Relaxed surfaces of Ta8C7Pt2 (P4/mmm)

Miller indices refer to the conventional cell with roughly a = 3.1 Å, c = 20.8 Å. A slab's termination, or an adsorbate's site, needn't be the most stable one. Unless it was free, the lattice is the bulk crystal's, which may come from another functional.

A (001) slab (7 C, 2 Pt and 8 Ta atoms), relaxed in r2SCAN with the first 10 atoms held:
17
Lattice="3.1363 0 0 0 3.1363 0 0 0 33.8319" pbc="T T F"
C 0 0 13.035
Ta 1.568 1.568 13.057
C 1.568 1.568 15.209
Ta 0 0 15.27
C 0 0 17.471
Ta 1.568 1.568 17.491
Ta 0 0 19.708
C 1.568 1.568 19.708
C 0 0 21.946
Ta 1.568 1.568 21.926
Pt 0 0 7.634
Ta 1.568 1.568 9.197
Pt 0 0 10.94
Ta 0 0 24.137
C 1.568 1.568 24.188
Ta 1.568 1.568 26.275
C 0 0 26.472

A (001) slab (7 C, 2 Pt and 8 Ta atoms), relaxed in r2SCAN with the first 7 atoms held:
17
Lattice="3.1363 0 0 0 3.1363 0 0 0 33.8319" pbc="T T F"
Pt 0 0 6.384
Ta 1.568 1.568 7.947
Pt 0 0 9.69
C 0 0 11.785
Ta 1.568 1.568 11.807
Ta 0 0 14.02
C 1.568 1.568 13.959
C 0 0 16.212
Ta 1.568 1.568 16.235
Ta 0 0 18.427
C 1.568 1.568 18.469
C 0 0 20.667
Ta 1.568 1.568 20.711
Ta 0 0 22.88
C 1.568 1.568 22.943
Ta 1.568 1.568 25.021
C 0 0 25.219

A (001) slab (7 C, 2 Pt and 8 Ta atoms), relaxed in r2SCAN with the first 10 atoms held:
17
Lattice="3.1363 0 0 0 3.1363 0 0 0 33.8319" pbc="T T F"
C 0 0 6.11
Ta 1.568 1.568 6.307
Ta 0 0 8.445
C 1.568 1.568 8.394
C 0 0 10.636
Ta 1.568 1.568 10.656
Ta 0 0 12.874
C 1.568 1.568 12.874
C 0 0 15.111
Ta 1.568 1.568 15.091
Ta 0 0 17.3
C 1.568 1.568 17.382
C 0 0 19.527
Ta 1.568 1.568 19.54
Pt 0 0 21.63
Ta 1.568 1.568 23.379
Pt 0 0 24.942

A (001) slab with F added as an adsorbate (28 C, 1 F, 8 Pt and 32 Ta atoms), relaxed in r2SCAN with the first 28 atoms held:
69
Lattice="6.2726 0 0 0 6.2726 0 0 0 33.8319" pbc="T T F"
Pt 0 0 6.384
Pt 3.136 0 6.384
Pt 0 3.136 6.384
Pt 3.136 3.136 6.384
Ta 1.568 1.568 7.947
Ta 4.704 1.568 7.947
Ta 1.568 4.704 7.947
Ta 4.704 4.704 7.947
Pt 0 0 9.69
Pt 3.136 0 9.69
Pt 0 3.136 9.69
Pt 3.136 3.136 9.69
C 0 0 11.785
C 3.136 0 11.785
Ta 1.568 1.568 11.807
Ta 4.704 1.568 11.807
C 0 3.136 11.785
C 3.136 3.136 11.785
Ta 1.568 4.704 11.807
Ta 4.704 4.704 11.807
Ta 0 0 14.02
Ta 3.136 0 14.02
C 1.568 1.568 13.959
C 4.704 1.568 13.959
Ta 0 3.136 14.02
Ta 3.136 3.136 14.02
C 1.568 4.704 13.959
C 4.704 4.704 13.959
C 0 0 16.223
C 3.136 0 16.223
Ta 1.568 1.568 16.236
Ta 4.704 1.568 16.233
C 0 3.136 16.223
C 3.136 3.136 16.223
Ta 1.568 4.704 16.233
Ta 4.704 4.704 16.234
Ta 0 0 18.444
Ta 3.137 0 18.444
Ta 0 3.137 18.444
Ta 3.137 3.137 18.444
C 1.568 1.568 18.466
C 4.704 1.568 18.485
C 1.568 4.704 18.485
C 4.704 4.704 18.477
Ta 1.568 1.568 20.702
Ta 4.704 1.568 20.743
C 3.14 3.14 20.684
C 6.269 3.14 20.684
Ta 1.568 4.704 20.743
Ta 4.704 4.704 20.741
C 3.14 6.269 20.684
C 6.269 6.269 20.684
Ta 0.057 0.057 22.906
Ta 3.079 0.057 22.906
Ta 0.057 3.079 22.906
Ta 3.079 3.079 22.906
C 1.568 1.568 22.985
C 4.704 1.568 22.955
C 1.568 4.704 22.955
C 4.704 4.704 22.955
Ta 4.704 1.568 25.035
Ta 1.568 4.704 25.035
Ta 4.704 4.704 24.999
C 3.147 3.147 25.204
C 6.262 3.147 25.204
C 3.147 6.262 25.204
C 6.262 6.262 25.204
Ta 1.568 1.568 25.342
F 1.568 1.568 27.238
